Relaxed surfaces of Cs2LiSiSe (P-42m)

Miller indices refer to the conventional cell with roughly a = 6.7 Å, c = 14.4 Å. A slab's termination, or an adsorbate's site, needn't be the most stable one. Unless it was free, the lattice is the bulk crystal's, which may come from another functional.

A (001) slab (8 Cs, 4 Li, 4 Se and 4 Si atoms), relaxed in r2SCAN+rVV10 with the first 6 atoms held:
20
Lattice="6.7481 0 0 0 6.7481 0 0 0 28.3639" pbc="T T F"
Cs 5.45 1.299 12.455
Cs 1.299 5.45 12.455
Cs 1.781 1.781 14.929
Cs 4.967 4.967 14.929
Se 5.077 1.671 16.267
Se 1.671 5.077 16.267
Cs 1.296 1.296 8.192
Cs 5.452 5.452 8.192
Si 4.234 2.514 9.461
Si 2.514 4.234 9.461
Si 2.516 2.516 11.145
Si 4.232 4.232 11.145
Li 0 0 17.504
Li 3.374 0 17.544
Li 0 3.374 17.544
Li 3.374 3.374 17.588
Se 1.696 1.696 18.826
Se 5.052 5.052 18.826
Cs 5.075 1.673 20.165
Cs 1.673 5.075 20.165

A (100) slab (32 Cs, 16 Li, 16 Se and 16 Si atoms), relaxed in r2SCAN+rVV10 with the first 28 atoms held:
80
Lattice="13.4962 0 0 0 14.4587 0 0 0 29.8762" pbc="T T F"
Cs 1.781 2.622 13.157
Cs 8.53 2.622 13.157
Cs 4.967 11.836 13.157
Cs 11.715 11.836 13.157
Se 5.077 1.284 13.267
Se 11.825 1.284 13.267
Se 1.671 13.174 13.267
Se 8.419 13.174 13.267
Cs 5.45 5.097 13.64
Cs 12.198 5.097 13.64
Cs 1.299 9.362 13.64
Cs 8.047 9.362 13.64
Li 0 0 14.938
Li 3.374 0 14.938
Li 6.748 0 14.938
Li 10.122 0 14.938
Cs 1.299 5.097 16.237
Cs 8.047 5.097 16.237
Cs 5.45 9.362 16.237
Cs 12.198 9.362 16.237
Se 1.671 1.284 16.609
Se 8.419 1.284 16.609
Se 5.077 13.174 16.609
Se 11.825 13.174 16.609
Cs 4.967 2.622 16.72
Cs 11.715 2.622 16.72
Cs 1.781 11.836 16.72
Cs 8.53 11.836 16.72
Li 3.398 14.437 8.845
Li 13.469 14.433 8.847
Cs 1.057 5.17 9.338
Cs 7.884 5.189 9.317
Cs 12.307 9.364 9.281
Cs 8.524 12.499 9.31
Cs 5.811 9.358 9.507
Se 1.668 1.356 9.753
Cs 11.485 2.678 9.925
Se 8.352 1.437 10.048
Cs 5.057 2.675 9.986
Se 4.987 13.134 9.957
Se 11.959 13.069 9.959
Cs 1.861 11.554 10.153
Si 4.239 6.348 10.625
Si 10.982 6.386 10.615
Si 2.544 8.054 10.606
Si 9.318 8.146 10.635
Li 6.768 0.046 11.598
Li 10.062 0.035 11.619
Li 3.426 14.407 11.721
Li 13.45 14.397 11.705
Si 2.504 6.363 12.318
Si 9.268 6.416 12.317
Si 4.229 8.05 12.337
Si 11.033 8.075 12.331
Si 4.284 6.384 17.545
Si 10.977 6.409 17.539
Si 2.52 8.043 17.559
Si 9.252 8.095 17.558
Li 6.702 0.062 18.171
Li 10.174 0.052 18.156
Li 0.02 14.413 18.278
Li 3.314 14.423 18.257
Si 2.569 6.313 19.241
Si 9.292 6.405 19.27
Si 4.234 8.073 19.261
Si 10.987 8.111 19.251
Cs 8.609 2.905 19.724
Se 1.604 13.022 19.828
Se 11.735 1.325 19.919
Se 5.211 1.389 19.917
Cs 11.805 11.783 19.89
Cs 4.737 11.781 19.951
Se 8.416 13.102 20.123
Cs 12.559 5.1 20.369
Cs 7.805 9.289 20.538
Cs 1.776 1.96 20.566
Cs 5.559 5.095 20.595
Cs 1.136 9.27 20.559
Li 6.72 0.026 21.029
Li 10.146 0.022 21.032

A (101) slab (16 Cs, 8 Li, 8 Se and 8 Si atoms), relaxed in r2SCAN+rVV10 with the first 15 atoms held:
40
Lattice="6.7481 0 0 0 15.9559 0 0 0 29.3348" pbc="T T F"
Se 1.671 13.559 13.03
Cs 4.967 14.725 13.696
Cs 1.299 6.178 13.755
Li 0 11.675 14.03
Li 3.374 11.675 14.03
Cs 1.299 1.216 14.305
Cs 4.967 8.625 14.364
Se 1.671 9.791 15.03
Si 4.232 1.87 15.954
Cs 5.45 5.08 16.108
Se 5.077 12.119 16.116
Cs 1.781 13.378 16.582
Si 2.517 3.396 16.667
Li 0 10.248 17.087
Li 3.374 10.248 17.087
Cs 0.445 4.297 8.148
Si 3.803 4.797 9.532
Cs 5.373 8.026 9.72
Cs 1.868 0.228 9.999
Se 5.159 14.982 10.282
Si 2.17 6.35 10.398
Si 2.23 4.073 11.211
Li 3.712 13.166 11.253
Li 6.52 13.178 11.309
Cs 1.787 9.914 11.439
Cs 5.328 2.432 11.78
Si 3.996 5.615 11.797
Se 5.091 11.173 12.003
Cs 1.868 6.979 17.355
Si 2.562 1.139 17.538
Cs 5.787 15.601 18.124
Si 4.22 2.737 18.232
Se 5.006 8.443 18.181
Se 1.644 10.77 19.051
Li 0.246 8.753 19.731
Cs 5.001 11.837 19.738
Li 2.94 8.778 19.828
Cs 1.084 3.361 19.912
Se 1.524 6.913 20.742
Cs 4.824 5.816 20.751

A (102) slab (24 Cs, 12 Li, 12 Se and 12 Si atoms), relaxed in r2SCAN+rVV10 with the first 28 atoms held:
60
Lattice="6.7481 0 0 0 19.7789 0 0 0 32.1905" pbc="T T F"
Cs 1.781 7.437 13.142
Cs 1.299 18.014 13.123
Se 5.077 12.649 13.283
Li 0 10.57 13.629
Li 3.374 10.57 13.629
Se 5.077 8.49 13.974
Cs 1.299 3.125 14.134
Cs 1.781 13.702 14.116
Si 4.232 18.126 14.894
Cs 4.967 5.264 15.47
Se 1.671 10.368 15.727
Cs 5.45 1.353 16.033
Si 2.517 19.357 16.043
Li 0 8.267 16.095
Li 3.374 8.267 16.095
Si 2.517 16.956 16.148
Cs 5.45 15.182 16.158
Se 1.671 6.166 16.464
Cs 4.967 11.271 16.72
Si 4.232 18.187 17.297
Cs 1.781 2.832 18.075
Cs 1.299 13.41 18.056
Se 5.077 8.044 18.216
Li 0 5.965 18.562
Li 3.374 5.965 18.562
Se 5.077 3.886 18.907
Cs 1.781 9.097 19.049
Cs 1.299 18.299 19.067
Cs 0.802 2.971 8.276
Si 4.086 3.059 9.833
Cs 5.014 9.855 10.634
Cs 5.715 5.914 11.009
Se 1.552 14.841 10.964
Cs 5.513 0.2 11.13
Si 2.467 4.322 11.081
Si 2.443 1.895 11.15
Li 2.963 12.802 11.349
Li 0.237 12.797 11.482
Se 1.665 10.698 11.576
Cs 4.865 15.873 11.602
Si 4.189 3.12 12.259
Si 4.023 13.446 20.041
Cs 4.939 0.63 20.066
Se 1.704 5.761 20.656
Li 0.014 3.729 20.971
Li 3.419 3.739 20.999
Cs 5.374 16.426 21.024
Si 2.261 14.695 21.096
Cs 5.557 10.66 21.192
Si 2.259 12.267 21.182
Se 1.751 1.625 21.467
Cs 5.056 6.759 21.596
Si 3.872 13.528 22.453
Li 6.498 1.436 22.991
Se 5.109 3.576 23.018
Li 3.79 1.431 23.056
Se 5.195 19.166 23.331
Cs 1.896 18.016 23.387
Cs 0.518 13.597 23.946
Cs 1.721 4.454 23.98

A (101) slab (32 Cs, 16 Li, 16 Se and 16 Si atoms), relaxed in r2SCAN+rVV10 with the first 28 atoms held:
80
Lattice="13.4962 0 0 0 15.9559 0 0 0 28.6098" pbc="T T F"
Cs 5.45 2.314 12.226
Cs 12.198 2.314 12.226
Se 5.077 11.231 12.219
Se 11.825 11.231 12.219
Si 4.232 5.524 12.381
Si 10.98 5.524 12.381
Se 1.671 13.559 13.305
Se 8.419 13.559 13.305
Cs 1.299 6.178 14.03
Cs 8.047 6.178 14.03
Cs 4.967 14.725 13.971
Cs 11.715 14.725 13.971
Li 0 11.675 14.305
Li 3.374 11.675 14.305
Li 6.748 11.675 14.305
Li 10.122 11.675 14.305
Cs 1.299 1.216 14.58
Cs 8.047 1.216 14.58
Cs 4.967 8.625 14.639
Cs 11.715 8.625 14.639
Se 1.671 9.791 15.305
Se 8.419 9.791 15.305
Si 4.232 1.87 16.229
Si 10.98 1.87 16.229
Cs 5.45 5.08 16.383
Cs 12.198 5.08 16.383
Se 5.077 12.119 16.391
Se 11.825 12.119 16.391
Cs 7.524 4.184 8.649
Cs 0.757 4.279 8.622
Cs 5.356 11.577 8.599
Cs 11.635 11.663 8.588
Li 3.555 14.342 8.813
Li 0.123 14.344 8.871
Se 1.832 12.735 9.074
Se 8.492 12.381 9.396
Cs 8.612 15.845 9.944
Si 4.134 4.715 10.07
Si 10.883 4.708 10.079
Cs 5.713 7.842 10.259
Cs 12.407 7.868 10.28
Se 5.112 14.987 10.427
Se 12.033 15.03 10.424
Si 2.537 6.332 10.844
Si 9.257 6.285 10.848
Cs 1.933 0.432 10.942
Li 6.852 13.034 11.331
Li 10.05 12.986 11.356
Li 3.437 13.098 11.377
Li 13.484 13.119 11.448
Cs 1.839 9.985 11.649
Si 9.23 4.013 11.676
Si 2.463 4.063 11.664
Cs 8.591 9.845 11.75
Si 9.211 3.331 16.946
Si 2.482 3.382 16.933
Cs 1.843 13.505 16.859
Cs 8.587 13.365 16.961
Li 6.735 10.231 17.162
Li 10.185 10.252 17.233
Li 0.104 10.316 17.279
Li 3.302 10.364 17.254
Cs 8.681 6.963 17.668
Si 2.509 1.109 17.762
Si 9.285 1.062 17.766
Se 5.285 8.32 18.186
Se 11.86 8.363 18.183
Cs 5.659 15.483 18.329
Cs 12.461 15.508 18.351
Si 4.135 2.687 18.531
Si 10.882 2.679 18.54
Cs 1.864 7.505 18.666
Se 1.744 10.969 19.214
Se 8.58 10.615 19.536
Li 6.871 9.006 19.739
Li 10.303 9.008 19.797
Cs 7.506 3.116 19.988
Cs 0.775 3.21 19.961
Cs 4.887 11.687 20.022
Cs 12.104 11.773 20.011

A (001) slab (16 Cs, 8 Li, 8 Se and 8 Si atoms), relaxed in r2SCAN+rVV10 with the first 22 atoms held:
40
Lattice="6.7481 0 0 0 6.7481 0 0 0 42.8226" pbc="T T F"
Cs 1.781 1.781 14.929
Cs 4.967 4.967 14.929
Se 5.077 1.671 16.267
Se 1.671 5.077 16.267
Li 0 0 17.552
Li 3.374 0 17.552
Li 0 3.374 17.552
Li 3.374 3.374 17.552
Se 1.671 1.671 18.836
Se 5.077 5.077 18.836
Cs 4.967 1.781 20.174
Cs 1.781 4.967 20.174
Cs 1.299 1.299 22.649
Cs 5.45 5.45 22.649
Si 4.232 2.517 23.939
Si 2.517 4.232 23.939
Si 2.517 2.517 25.623
Si 4.232 4.232 25.623
Cs 5.45 1.299 26.913
Cs 1.299 5.45 26.913
Cs 1.781 1.781 29.388
Cs 4.967 4.967 29.388
Cs 1.296 1.296 8.202
Cs 5.452 5.452 8.202
Si 4.233 2.515 9.477
Si 2.515 4.233 9.477
Si 2.516 2.516 11.16
Si 4.232 4.232 11.16
Cs 5.449 1.299 12.458
Cs 1.299 5.449 12.458
Se 5.085 1.663 30.721
Se 1.663 5.085 30.721
Li 0 0 31.963
Li 3.374 0 31.999
Li 0 3.374 31.999
Li 3.374 3.374 32.04
Se 1.697 1.697 33.278
Se 5.051 5.051 33.278
Cs 5.075 1.673 34.619
Cs 1.673 5.075 34.619
